Relaxed structures from a DFT study of an adlayer of N(CH3)3 on Al-terminated Al3Ti(110)

They can include metastable forms and reference structures, such as a clean host or a free molecule. Learned potentials proposed many of the starting structures, and made any amorphous part.

A slab (Al66C9H27N3Ti18), relaxed in rev-vdW-DF2 with the first 48 atoms held:
123
Lattice="10.842 0 0 -2.7105 12.9145 0 0 0 25" pbc="T T F"
Al 1.355 2.152 6
Al 4.066 2.152 6
Al 6.776 2.152 6
Al 9.487 2.152 6
Al -1.355 6.457 6
Al 1.355 6.457 6
Al 4.066 6.457 6
Al 6.776 6.457 6
Al -1.355 10.762 6
Al 1.355 10.762 6
Al 4.066 10.762 6
Al 6.776 10.762 6
Al 0 0 7.355
Ti 2.711 0 7.355
Al 5.421 0 7.355
Ti 8.132 0 7.355
Ti 0 4.305 7.355
Al 2.71 4.305 7.355
Ti 5.421 4.305 7.355
Al 8.132 4.305 7.355
Al 0 8.61 7.355
Ti 2.711 8.61 7.355
Al 5.421 8.61 7.355
Ti 8.131 8.61 7.355
Al 1.355 2.152 8.71
Al 4.066 2.152 8.71
Al 6.776 2.152 8.71
Al 9.487 2.152 8.71
Al -1.355 6.457 8.71
Al 1.355 6.457 8.71
Al 4.066 6.457 8.71
Al 6.776 6.457 8.71
Al -1.355 10.762 8.71
Al 1.355 10.762 8.71
Al 4.066 10.762 8.71
Al 6.776 10.762 8.71
Ti 0 0 10.066
Al 2.711 0 10.066
Ti 5.421 0 10.066
Al 8.132 0 10.066
Al 0 4.305 10.066
Ti 2.71 4.305 10.066
Al 5.421 4.305 10.066
Ti 8.132 4.305 10.066
Ti 0 8.61 10.066
Al 2.711 8.61 10.066
Ti 5.421 8.61 10.066
Al 8.131 8.61 10.066
Al 6.778 2.149 11.373
Al 9.494 2.149 11.434
Al 1.362 2.153 11.383
Al 4.068 2.153 11.419
Al -1.354 6.458 11.416
Al 1.354 6.461 11.376
Al 4.067 6.457 11.429
Al 6.781 6.455 11.376
Al -1.363 10.767 11.435
Al 1.354 10.764 11.376
Al 4.063 10.762 11.417
Al 6.768 10.76 11.382
Ti 8.13 0.012 12.786
Ti 0.012 4.303 12.767
Ti 5.431 4.309 12.769
Ti 2.705 8.598 12.781
Ti 8.123 8.616 12.771
Ti 0.004 12.903 12.785
Al 5.422 -0.001 12.931
Al 2.728 4.335 12.967
Al 8.147 4.28 12.951
Al -0.015 8.641 12.952
Al 5.401 8.574 12.989
Al 0.001 0.001 13.055
Al 6.756 2.136 13.983
Al 1.38 2.16 13.993
Al 1.335 6.477 13.983
Al 6.806 6.456 13.984
Al 1.383 10.774 13.987
Al 6.754 10.754 13.99
Al 4.07 2.154 14.07
Al -1.351 6.455 14.061
Al 4.068 10.764 14.065
Al 9.493 2.218 14.216
Al 4.076 6.418 14.212
Al -1.358 10.712 14.219
H 8.459 4.339 16.358
H -0.686 8.507 16.399
H 0.672 9.663 16.434
N 9.405 2.452 16.462
H 7.347 2.949 16.504
H 0.016 3.982 16.51
H 5.241 4.532 16.5
H 2.797 4.617 16.498
N 4.08 6.296 16.452
N -1.256 10.541 16.464
H 8.225 0.707 16.63
H 6.175 6.045 16.635
H 1.972 6.199 16.618
H 3.262 8.241 16.563
H 5.041 8.174 16.579
H 7.892 9.29 16.612
H 0.239 12.03 16.591
H 9.981 0.443 16.721
H 0.662 2.334 16.728
H -1.424 12.637 16.673
C 8.307 3.363 16.844
C -0.33 9.451 16.837
H 7.546 11.032 16.765
C 5.248 5.539 16.944
C 2.856 5.626 16.935
C 9.166 1.111 17.03
C -0.172 3.006 16.982
C 4.128 7.686 16.953
C 8.258 10.237 17.033
C -0.76 11.825 17
H 8.281 3.49 17.944
H -0.272 9.358 17.938
H 5.219 5.47 18.049
H 2.867 5.556 18.04
H 9.121 1.157 18.135
H -0.228 3.12 18.082
H 4.123 7.701 18.059
H 8.322 10.161 18.135
H -0.719 11.794 18.105

A slab (Al66C9H27N3Ti18), relaxed in rev-vdW-DF2 with the first 48 atoms held:
123
Lattice="10.842 0 0 -2.7105 12.9145 0 0 0 25" pbc="T T F"
Al 1.355 2.152 6
Al 4.066 2.152 6
Al 6.776 2.152 6
Al 9.487 2.152 6
Al -1.355 6.457 6
Al 1.355 6.457 6
Al 4.066 6.457 6
Al 6.776 6.457 6
Al -1.355 10.762 6
Al 1.355 10.762 6
Al 4.066 10.762 6
Al 6.776 10.762 6
Al 0 0 7.355
Ti 2.711 0 7.355
Al 5.421 0 7.355
Ti 8.132 0 7.355
Ti 0 4.305 7.355
Al 2.71 4.305 7.355
Ti 5.421 4.305 7.355
Al 8.132 4.305 7.355
Al 0 8.61 7.355
Ti 2.711 8.61 7.355
Al 5.421 8.61 7.355
Ti 8.131 8.61 7.355
Al 1.355 2.152 8.71
Al 4.066 2.152 8.71
Al 6.776 2.152 8.71
Al 9.487 2.152 8.71
Al -1.355 6.457 8.71
Al 1.355 6.457 8.71
Al 4.066 6.457 8.71
Al 6.776 6.457 8.71
Al -1.355 10.762 8.71
Al 1.355 10.762 8.71
Al 4.066 10.762 8.71
Al 6.776 10.762 8.71
Ti 0 0 10.066
Al 2.711 0 10.066
Ti 5.421 0 10.066
Al 8.132 0 10.066
Al 0 4.305 10.066
Ti 2.71 4.305 10.066
Al 5.421 4.305 10.066
Ti 8.132 4.305 10.066
Ti 0 8.61 10.066
Al 2.711 8.61 10.066
Ti 5.421 8.61 10.066
Al 8.131 8.61 10.066
Al 4.076 2.148 11.375
Al 1.36 2.156 11.433
Al 6.784 2.152 11.416
Al 9.49 2.158 11.385
Al 1.352 6.451 11.383
Al 4.059 6.458 11.419
Al 6.768 6.461 11.375
Al 9.482 6.455 11.434
Al -1.357 10.763 11.418
Al 1.35 10.758 11.375
Al 4.065 10.762 11.429
Al 6.778 10.768 11.376
Ti 2.725 0.004 12.765
Ti 0 4.304 12.795
Ti 5.421 4.307 12.771
Ti 2.696 8.611 12.769
Ti 8.116 8.61 12.767
Ti 5.431 12.907 12.781
Al 0.019 0.039 12.965
Al 2.704 4.266 12.989
Al 8.137 4.347 12.986
Al -0.021 8.578 12.972
Al 5.4 8.645 12.965
Al 2.735 12.877 12.989
Al 4.104 2.147 13.982
Al 9.477 2.178 13.995
Al 1.361 6.433 13.991
Al 6.739 6.467 13.985
Al 1.326 10.755 13.98
Al 6.796 10.788 13.983
Al 6.79 2.149 14.062
Al 4.049 6.466 14.068
Al -1.359 10.764 14.064
Al 1.374 2.107 14.215
Al 9.47 6.502 14.215
Al 4.055 10.722 14.213
H 8.683 8.672 16.445
H -0.4 12.908 16.443
H 3.479 1.329 16.549
N 1.449 1.926 16.457
N 9.393 6.679 16.463
H 7.416 7.428 16.519
H 2.869 8.841 16.499
H 5.312 8.904 16.493
N 4.048 10.595 16.452
H -0.086 0.477 16.55
H 2.732 3.601 16.59
H 0.994 3.979 16.592
H 9.686 4.593 16.6
H 7.984 5.107 16.578
H 0.177 8.017 16.593
H 1.952 10.363 16.639
H 6.156 10.476 16.614
H 3.104 12.48 16.586
H 4.882 12.533 16.57
H 10.201 2.168 16.693
H 0.618 6.292 16.709
C 2.495 0.979 16.895
C 8.415 7.701 16.888
C 2.874 9.847 16.945
C 5.266 9.912 16.932
C 0.151 1.461 16.982
C 1.751 3.278 16.969
C 8.982 5.353 16.969
C -0.127 7.044 17.006
C 4.012 11.983 16.958
H 2.499 0.901 17.999
H 8.396 7.774 17.993
H 2.905 9.776 18.049
H 5.256 9.84 18.036
H 0.187 1.385 18.086
H 1.758 3.285 18.076
H 8.961 5.346 18.075
H -0.166 7.104 18.111
H 4.018 11.995 18.065

A slab (Al66C9H27N3Ti18), relaxed in rev-vdW-DF2 with the first 48 atoms held:
123
Lattice="10.842 0 0 -2.7105 12.9145 0 0 0 25" pbc="T T F"
Al 1.355 2.152 6
Al 4.066 2.152 6
Al 6.776 2.152 6
Al 9.487 2.152 6
Al -1.355 6.457 6
Al 1.355 6.457 6
Al 4.066 6.457 6
Al 6.776 6.457 6
Al -1.355 10.762 6
Al 1.355 10.762 6
Al 4.066 10.762 6
Al 6.776 10.762 6
Al 0 0 7.355
Ti 2.711 0 7.355
Al 5.421 0 7.355
Ti 8.132 0 7.355
Ti 0 4.305 7.355
Al 2.71 4.305 7.355
Ti 5.421 4.305 7.355
Al 8.132 4.305 7.355
Al 0 8.61 7.355
Ti 2.711 8.61 7.355
Al 5.421 8.61 7.355
Ti 8.131 8.61 7.355
Al 1.355 2.152 8.71
Al 4.066 2.152 8.71
Al 6.776 2.152 8.71
Al 9.487 2.152 8.71
Al -1.355 6.457 8.71
Al 1.355 6.457 8.71
Al 4.066 6.457 8.71
Al 6.776 6.457 8.71
Al -1.355 10.762 8.71
Al 1.355 10.762 8.71
Al 4.066 10.762 8.71
Al 6.776 10.762 8.71
Ti 0 0 10.066
Al 2.711 0 10.066
Ti 5.421 0 10.066
Al 8.132 0 10.066
Al 0 4.305 10.066
Ti 2.71 4.305 10.066
Al 5.421 4.305 10.066
Ti 8.132 4.305 10.066
Ti 0 8.61 10.066
Al 2.711 8.61 10.066
Ti 5.421 8.61 10.066
Al 8.131 8.61 10.066
Al 6.778 2.15 11.374
Al 9.494 2.149 11.435
Al 1.362 2.153 11.382
Al 4.068 2.152 11.42
Al -1.354 6.458 11.416
Al 1.354 6.461 11.377
Al 4.067 6.457 11.429
Al 6.781 6.455 11.376
Al -1.363 10.767 11.435
Al 1.354 10.764 11.377
Al 4.063 10.762 11.417
Al 6.768 10.76 11.382
Ti 8.13 0.012 12.785
Ti 0.012 4.303 12.768
Ti 5.432 4.31 12.77
Ti 2.704 8.599 12.781
Ti 8.122 8.615 12.769
Ti 0.003 12.903 12.787
Al 5.421 0 12.932
Al 2.728 4.336 12.969
Al 8.147 4.279 12.953
Al -0.015 8.641 12.95
Al 5.401 8.575 12.988
Al 0.001 0.001 13.057
Al 6.756 2.137 13.984
Al 1.38 2.161 13.992
Al 1.335 6.477 13.985
Al 6.807 6.456 13.982
Al 1.38 10.776 13.989
Al 6.752 10.755 13.99
Al 4.069 2.154 14.071
Al -1.351 6.455 14.06
Al 4.066 10.764 14.064
Al 9.494 2.213 14.217
Al 4.076 6.421 14.213
Al -1.361 10.704 14.22
H 8.605 4.375 16.373
H -0.587 8.499 16.374
N 9.403 2.42 16.464
H 7.389 3.071 16.477
H 5.237 4.543 16.512
H 2.794 4.645 16.524
N 4.088 6.315 16.454
H 0.704 9.729 16.453
N -1.271 10.498 16.466
H 8.088 0.772 16.611
H 0.119 3.84 16.555
H 6.182 6.049 16.632
H 1.98 6.234 16.626
H 5.064 8.187 16.563
H 3.286 8.267 16.555
H 7.941 9.161 16.574
H 0.136 12.069 16.613
H 9.814 0.364 16.701
H 0.644 2.148 16.749
H -1.562 12.575 16.71
C 8.371 3.407 16.841
C -0.291 9.454 16.834
H 7.507 10.88 16.763
C 5.252 5.552 16.949
C 2.861 5.659 16.948
C 4.149 7.708 16.944
C 9.057 1.095 17.017
C -0.143 2.872 17.007
C 8.257 10.116 17.018
C -0.849 11.799 17.021
H 8.334 3.52 17.942
H -0.245 9.344 17.934
H 9.012 1.133 18.123
H -0.203 2.972 18.108
H 5.227 5.492 18.054
H 2.875 5.602 18.053
H 4.149 7.731 18.051
H 8.318 10.019 18.12
H -0.802 11.754 18.126

A slab (Al66C12H36N4Ti18), relaxed in rev-vdW-DF2 with the first 48 atoms held:
136
Lattice="10.842 0 0 -2.7105 12.9145 0 0 0 25" pbc="T T F"
Al 1.355 2.152 6
Al 4.066 2.152 6
Al 6.776 2.152 6
Al 9.487 2.152 6
Al -1.355 6.457 6
Al 1.355 6.457 6
Al 4.066 6.457 6
Al 6.776 6.457 6
Al -1.355 10.762 6
Al 1.355 10.762 6
Al 4.066 10.762 6
Al 6.776 10.762 6
Al 0 0 7.355
Ti 2.711 0 7.355
Al 5.421 0 7.355
Ti 8.132 0 7.355
Ti 0 4.305 7.355
Al 2.71 4.305 7.355
Ti 5.421 4.305 7.355
Al 8.132 4.305 7.355
Al 0 8.61 7.355
Ti 2.711 8.61 7.355
Al 5.421 8.61 7.355
Ti 8.131 8.61 7.355
Al 1.355 2.152 8.71
Al 4.066 2.152 8.71
Al 6.776 2.152 8.71
Al 9.487 2.152 8.71
Al -1.355 6.457 8.71
Al 1.355 6.457 8.71
Al 4.066 6.457 8.71
Al 6.776 6.457 8.71
Al -1.355 10.762 8.71
Al 1.355 10.762 8.71
Al 4.066 10.762 8.71
Al 6.776 10.762 8.71
Ti 0 0 10.066
Al 2.711 0 10.066
Ti 5.421 0 10.066
Al 8.132 0 10.066
Al 0 4.305 10.066
Ti 2.71 4.305 10.066
Al 5.421 4.305 10.066
Ti 8.132 4.305 10.066
Ti 0 8.61 10.066
Al 2.711 8.61 10.066
Ti 5.421 8.61 10.066
Al 8.131 8.61 10.066
Al 1.363 2.149 11.378
Al 9.495 2.149 11.43
Al 6.778 2.154 11.356
Al -1.354 6.457 11.404
Al 1.354 6.459 11.381
Al 4.065 6.455 11.434
Al 6.777 6.453 11.374
Al -1.364 10.765 11.443
Al 1.349 10.768 11.376
Al 4.06 10.764 11.407
Al 6.766 10.76 11.39
Al 4.068 2.155 11.45
Ti 8.128 0.013 12.778
Ti 0.018 4.302 12.767
Ti 5.433 4.311 12.792
Ti 2.697 8.608 12.762
Ti 8.116 8.607 12.758
Ti -0.006 12.902 12.791
Al 5.407 0.02 12.937
Al 8.156 4.289 12.933
Al -0.021 8.631 12.932
Al 2.743 4.324 13.042
Al 5.4 8.59 12.964
Al 8.128 12.905 13.055
Al 6.777 2.162 13.935
Al 1.381 2.15 13.973
Al 6.795 6.44 13.975
Al -1.353 6.454 14.04
Al 1.334 6.474 13.989
Al 1.354 10.767 13.979
Al 4.052 10.773 14.042
Al 6.743 10.767 14.01
Al 4.089 2.122 14.222
Al 9.505 2.207 14.197
Al 4.07 6.505 14.209
Al -1.379 10.661 14.228
H 5.799 0.23 16.205
H 7.716 3.754 16.16
H 8.319 8.362 16.25
H 1.433 12.527 16.192
H 2.71 8.387 16.326
H -0.093 8.492 16.291
H 9.274 4.557 16.412
H 7.676 1.191 16.508
N 9.365 2.455 16.464
N 4.038 6.755 16.481
H 4.424 8.832 16.451
N -1.403 10.132 16.511
H 2.299 1.097 16.637
N 4.301 1.667 16.619
H 0.421 3.345 16.619
H 3.218 4.814 16.595
H 7.351 9.813 16.604
H 0.706 10.049 16.645
C 4.827 0.298 16.714
C 8.648 3.715 16.742
H 5.688 5.457 16.739
H 2.03 6.131 16.669
H 6.09 7.187 16.702
H 9.213 0.376 16.79
H 6.157 2.627 16.762
C 3.657 8.138 16.825
H 0.372 1.581 16.91
C 8.284 9.284 16.851
C -0.167 9.42 16.879
H -2.386 11.949 16.907
C 8.645 1.291 17.011
C 3.029 5.817 17.004
H -0.604 12.004 17.016
C -0.15 2.529 17.085
C 5.357 6.452 17.065
C 2.975 1.725 17.23
H 2.601 2.756 17.203
C -1.491 11.403 17.242
C 5.203 2.596 17.299
H 4.773 3.603 17.288
H 8.433 3.808 17.825
H 2.225 12.906 17.776
H 3.554 8.25 17.923
H 8.296 9.039 17.932
H -0.164 9.178 17.961
H 8.502 1.395 18.105
H 3.054 5.79 18.112
H -0.236 2.703 18.177
H 5.312 6.496 18.171
H 2.997 1.372 18.283
H -1.551 11.232 18.336
H 5.377 2.288 18.35

A slab (Al66C12H36N4Ti18), relaxed in rev-vdW-DF2 with the first 48 atoms held:
136
Lattice="10.842 0 0 -2.7105 12.9145 0 0 0 25" pbc="T T F"
Al 1.355 2.152 6
Al 4.066 2.152 6
Al 6.776 2.152 6
Al 9.487 2.152 6
Al -1.355 6.457 6
Al 1.355 6.457 6
Al 4.066 6.457 6
Al 6.776 6.457 6
Al -1.355 10.762 6
Al 1.355 10.762 6
Al 4.066 10.762 6
Al 6.776 10.762 6
Al 0 0 7.355
Ti 2.711 0 7.355
Al 5.421 0 7.355
Ti 8.132 0 7.355
Ti 0 4.305 7.355
Al 2.71 4.305 7.355
Ti 5.421 4.305 7.355
Al 8.132 4.305 7.355
Al 0 8.61 7.355
Ti 2.711 8.61 7.355
Al 5.421 8.61 7.355
Ti 8.131 8.61 7.355
Al 1.355 2.152 8.71
Al 4.066 2.152 8.71
Al 6.776 2.152 8.71
Al 9.487 2.152 8.71
Al -1.355 6.457 8.71
Al 1.355 6.457 8.71
Al 4.066 6.457 8.71
Al 6.776 6.457 8.71
Al -1.355 10.762 8.71
Al 1.355 10.762 8.71
Al 4.066 10.762 8.71
Al 6.776 10.762 8.71
Ti 0 0 10.066
Al 2.711 0 10.066
Ti 5.421 0 10.066
Al 8.132 0 10.066
Al 0 4.305 10.066
Ti 2.71 4.305 10.066
Al 5.421 4.305 10.066
Ti 8.132 4.305 10.066
Ti 0 8.61 10.066
Al 2.711 8.61 10.066
Ti 5.421 8.61 10.066
Al 8.131 8.61 10.066
Al 4.062 10.764 11.342
Al 1.353 2.143 11.385
Al 4.065 2.148 11.446
Al 6.776 2.158 11.388
Al 9.485 2.152 11.406
Al -1.35 6.462 11.445
Al 1.363 6.452 11.38
Al 4.071 6.456 11.399
Al 6.782 6.466 11.392
Al -1.356 10.761 11.374
Al 1.351 10.763 11.439
Al 6.776 10.76 11.427
Ti 8.117 0.002 12.76
Ti 0.01 4.302 12.764
Ti 5.431 4.307 12.767
Ti 2.722 8.609 12.75
Ti 8.137 8.607 12.802
Ti -0.007 12.913 12.803
Al 2.73 4.275 12.948
Al 8.143 4.336 12.937
Al 5.39 0.028 13.048
Al 0.007 8.585 13.018
Al 5.439 8.635 12.962
Al 8.113 12.894 12.965
Al 4.063 10.765 13.904
Al 1.337 2.137 13.997
Al 6.787 2.177 14.001
Al 9.484 2.159 14.043
Al 1.379 6.438 13.989
Al 4.074 6.465 14.026
Al 6.768 6.484 14.011
Al -1.346 10.756 13.967
Al 4.059 2.21 14.238
Al 9.495 6.365 14.232
Al 1.369 10.723 14.196
Al 6.777 10.793 14.19
H 8.385 4.036 16.218
H 2.581 4.198 16.23
H 3.006 8.883 16.201
H 5.043 12.403 16.174
H 4.293 4.678 16.308
H -0.051 4.28 16.384
H 1.358 8.286 16.359
H 4.892 9.815 16.419
H 9.321 0.21 16.525
H 7.329 5.445 16.509
N 9.403 5.86 16.532
N 1.54 10.38 16.491
N 6.624 11.02 16.459
N 3.936 2.614 16.559
H -0.454 9.795 16.645
H 3.436 11.268 16.587
H 5.979 3.087 16.721
H 6.402 8.935 16.679
H -2.302 11.843 16.69
H 1.94 1.963 16.761
C 3.533 4.018 16.751
C 8.271 4.959 16.807
H 0.662 5.865 16.774
C 2.066 9.03 16.75
C 5.947 12.289 16.787
H 2.079 12.389 16.768
H 3.157 0.688 16.945
H 8.315 7.624 16.872
C 5.858 9.855 16.937
H 8.438 10.067 16.864
H -0.164 11.526 16.922
H 5.596 1.376 17.012
C -0.195 5.203 16.967
C 2.447 11.392 17.039
H -0.76 7.771 17.081
C 0.224 10.518 17.113
C 7.943 11.015 17.098
C 2.932 1.736 17.179
C 5.252 2.405 17.184
C 9.215 7.123 17.257
H 3.422 4.247 17.83
H 2.222 8.873 17.837
H 8.229 4.711 17.887
H 5.699 12.329 17.867
H -0.241 4.966 18.05
H 5.698 9.909 18.032
H 2.528 11.304 18.142
H 0.275 10.335 18.206
H 7.851 11.127 18.197
H 2.91 1.88 18.278
H 5.203 2.599 18.274
H 9.109 6.946 18.346

A slab (Al66C12H36N4Ti18), relaxed in rev-vdW-DF2 with the first 48 atoms held:
136
Lattice="10.842 0 0 -2.7105 12.9145 0 0 0 25" pbc="T T F"
Al 1.355 2.152 6
Al 4.066 2.152 6
Al 6.776 2.152 6
Al 9.487 2.152 6
Al -1.355 6.457 6
Al 1.355 6.457 6
Al 4.066 6.457 6
Al 6.776 6.457 6
Al -1.355 10.762 6
Al 1.355 10.762 6
Al 4.066 10.762 6
Al 6.776 10.762 6
Al 0 0 7.355
Ti 2.711 0 7.355
Al 5.421 0 7.355
Ti 8.132 0 7.355
Ti 0 4.305 7.355
Al 2.71 4.305 7.355
Ti 5.421 4.305 7.355
Al 8.132 4.305 7.355
Al 0 8.61 7.355
Ti 2.711 8.61 7.355
Al 5.421 8.61 7.355
Ti 8.131 8.61 7.355
Al 1.355 2.152 8.71
Al 4.066 2.152 8.71
Al 6.776 2.152 8.71
Al 9.487 2.152 8.71
Al -1.355 6.457 8.71
Al 1.355 6.457 8.71
Al 4.066 6.457 8.71
Al 6.776 6.457 8.71
Al -1.355 10.762 8.71
Al 1.355 10.762 8.71
Al 4.066 10.762 8.71
Al 6.776 10.762 8.71
Ti 0 0 10.066
Al 2.711 0 10.066
Ti 5.421 0 10.066
Al 8.132 0 10.066
Al 0 4.305 10.066
Ti 2.71 4.305 10.066
Al 5.421 4.305 10.066
Ti 8.132 4.305 10.066
Ti 0 8.61 10.066
Al 2.711 8.61 10.066
Ti 5.421 8.61 10.066
Al 8.131 8.61 10.066
Al 1.348 2.152 11.383
Al 4.059 2.156 11.435
Al 6.775 2.155 11.374
Al 9.485 2.152 11.416
Al -1.353 6.455 11.38
Al 1.363 6.453 11.437
Al 4.075 6.459 11.383
Al 6.78 6.457 11.411
Al -1.354 10.758 11.377
Al 1.353 10.762 11.417
Al 4.061 10.765 11.375
Al 6.776 10.762 11.429
Ti 2.699 0.003 12.77
Ti -0.003 4.317 12.789
Ti 5.424 4.292 12.784
Ti 2.721 8.606 12.766
Ti 8.138 8.62 12.78
Ti 5.41 12.908 12.768
Al 8.132 4.301 12.935
Al 0.014 8.578 12.95
Al 5.404 0.025 12.954
Al 5.441 8.646 12.989
Al 8.115 12.88 12.965
Al 2.709 4.305 13.057
Al 1.329 2.142 13.992
Al 6.797 2.16 13.982
Al 9.464 6.441 13.997
Al 4.091 6.461 13.992
Al 6.778 6.459 14.049
Al -1.335 10.742 13.985
Al 4.035 10.765 13.982
Al 9.484 2.144 14.061
Al 1.351 10.763 14.062
Al 4.056 2.097 14.217
Al 1.361 6.529 14.229
Al 6.766 10.8 14.213
H 0.254 8.619 16.341
H 6.104 1.117 16.444
H 8.098 4.092 16.404
H 2.073 12.83 16.408
N 4.151 1.932 16.463
N 1.304 6.785 16.455
H 2.705 8.368 16.473
N 6.766 10.921 16.456
H 8.012 12.627 16.498
H 5.571 12.661 16.517
H 2.491 0.64 16.615
H 5.601 3.463 16.562
H -0.777 7.167 16.59
H 5.847 9.022 16.588
H 7.628 8.995 16.562
H -1.97 11.063 16.615
H 4.666 11.131 16.645
H 3.924 4.024 16.666
H 1.95 4.794 16.685
H 0.18 5.015 16.681
H 3.41 6.746 16.697
C 5.108 0.873 16.844
H 2.1 2.374 16.762
C 0.173 7.65 16.858
C 7.977 11.617 16.935
C 2.832 1.598 17.034
C 4.615 3.233 16.987
C 1.131 5.438 17.032
C 2.555 7.391 16.954
C 6.751 9.53 16.956
C 5.584 11.652 16.955
H 6.976 6.093 17.051
H 9.416 3.434 17.403
C 8.438 3.94 17.441
H 5.165 0.786 17.946
H 7.72 3.255 17.954
H 0.189 7.806 17.954
H 7.968 11.686 18.04
H 2.899 1.527 18.137
H 4.675 3.209 18.092
N 8.561 5.221 18.118
H 1.134 5.485 18.138
C 7.306 5.954 18.093
H 2.505 7.509 18.054
H 6.763 9.517 18.063
H 5.614 11.716 18.06
H 6.493 5.426 18.649
H 7.444 6.945 18.552
H -0.825 4.534 19.463
C 9.05 5.059 19.474
H 9.193 6.044 19.944
H 8.349 4.47 20.113

A slab (Al66C12H36N4Ti18), relaxed in rev-vdW-DF2 with the first 48 atoms held:
136
Lattice="10.842 0 0 -2.7105 12.9145 0 0 0 25" pbc="T T F"
Al 1.355 2.152 6
Al 4.066 2.152 6
Al 6.776 2.152 6
Al 9.487 2.152 6
Al -1.355 6.457 6
Al 1.355 6.457 6
Al 4.066 6.457 6
Al 6.776 6.457 6
Al -1.355 10.762 6
Al 1.355 10.762 6
Al 4.066 10.762 6
Al 6.776 10.762 6
Al 0 0 7.355
Ti 2.711 0 7.355
Al 5.421 0 7.355
Ti 8.132 0 7.355
Ti 0 4.305 7.355
Al 2.71 4.305 7.355
Ti 5.421 4.305 7.355
Al 8.132 4.305 7.355
Al 0 8.61 7.355
Ti 2.711 8.61 7.355
Al 5.421 8.61 7.355
Ti 8.131 8.61 7.355
Al 1.355 2.152 8.71
Al 4.066 2.152 8.71
Al 6.776 2.152 8.71
Al 9.487 2.152 8.71
Al -1.355 6.457 8.71
Al 1.355 6.457 8.71
Al 4.066 6.457 8.71
Al 6.776 6.457 8.71
Al -1.355 10.762 8.71
Al 1.355 10.762 8.71
Al 4.066 10.762 8.71
Al 6.776 10.762 8.71
Ti 0 0 10.066
Al 2.711 0 10.066
Ti 5.421 0 10.066
Al 8.132 0 10.066
Al 0 4.305 10.066
Ti 2.71 4.305 10.066
Al 5.421 4.305 10.066
Ti 8.132 4.305 10.066
Ti 0 8.61 10.066
Al 2.711 8.61 10.066
Ti 5.421 8.61 10.066
Al 8.131 8.61 10.066
Al 1.351 2.151 11.448
Al 4.062 2.155 11.359
Al 6.776 2.151 11.433
Al 9.487 2.151 11.372
Al 1.354 6.453 11.443
Al 4.064 6.462 11.382
Al 6.774 6.458 11.396
Al 9.485 6.452 11.378
Al -1.348 10.754 11.392
Al 1.361 10.763 11.395
Al 4.071 10.771 11.396
Al 6.78 10.765 11.448
Ti 8.136 0.003 12.807
Ti -0.005 4.304 12.803
Ti 5.406 4.315 12.754
Ti 2.719 8.61 12.765
Ti 8.138 8.605 12.769
Ti 0.011 12.907 12.752
Al 8.121 4.285 12.926
Al 5.432 8.636 12.932
Al 5.44 0.034 12.992
Al 0.018 8.581 12.952
Al 8.136 12.882 12.988
Al 2.679 4.325 13.06
Al 4.069 2.164 13.942
Al 9.504 2.145 13.963
Al 6.772 6.447 14.021
Al 9.466 6.444 13.984
Al 4.073 6.482 13.99
Al -1.343 10.74 14.012
Al 1.362 10.765 14.018
Al 4.054 10.782 14.018
Al 1.378 2.064 14.214
Al 6.773 2.252 14.206
Al 1.343 6.511 14.231
Al 6.771 10.669 14.237
H 6.336 8.033 16.227
H -0.223 12.552 16.201
H -2.615 12.833 16.2
H 7.881 4.526 16.295
H 0.292 8.741 16.302
H 2.069 8.809 16.325
H 4.83 8.984 16.268
H 5.506 4.376 16.358
H 3.544 1.025 16.484
N 1.475 1.465 16.509
N 6.807 2.718 16.463
H 8.893 3.075 16.464
N 1.251 6.872 16.523
H 4.709 2.815 16.643
H 8.432 9.067 16.615
N 6.595 10.086 16.627
H 10.22 1.463 16.715
H -0.845 6.727 16.722
H 3.347 6.851 16.74
C 5.812 8.848 16.746
C 2.598 0.558 16.793
H 6.036 0.79 16.846
H 7.807 0.895 16.754
C 7.967 3.557 16.811
H 0.014 5.178 16.793
C 1.192 8.323 16.777
C 0.228 0.784 16.867
C 5.588 3.42 16.898
H 2.567 5.259 16.88
H 4.903 11.303 16.892
H 2.544 3.206 16.98
C 6.906 1.405 17.121
H 0.769 3.359 17.065
C 0.06 6.229 17.104
C 2.47 6.321 17.139
H 8.538 10.774 17.113
C 7.933 9.861 17.191
C 1.618 2.7 17.284
C 5.895 11.158 17.345
H 6.455 12.095 17.259
H 5.674 8.576 17.814
H 2.634 0.318 17.875
H 0.249 0.452 17.925
H 8.017 3.717 17.907
H 1.168 8.525 17.867
H 5.614 3.596 17.992
H 6.952 1.513 18.223
H 0.077 6.303 18.21
H 2.439 6.438 18.24
H 7.864 9.561 18.258
H 1.655 2.492 18.373
H 5.775 10.903 18.419
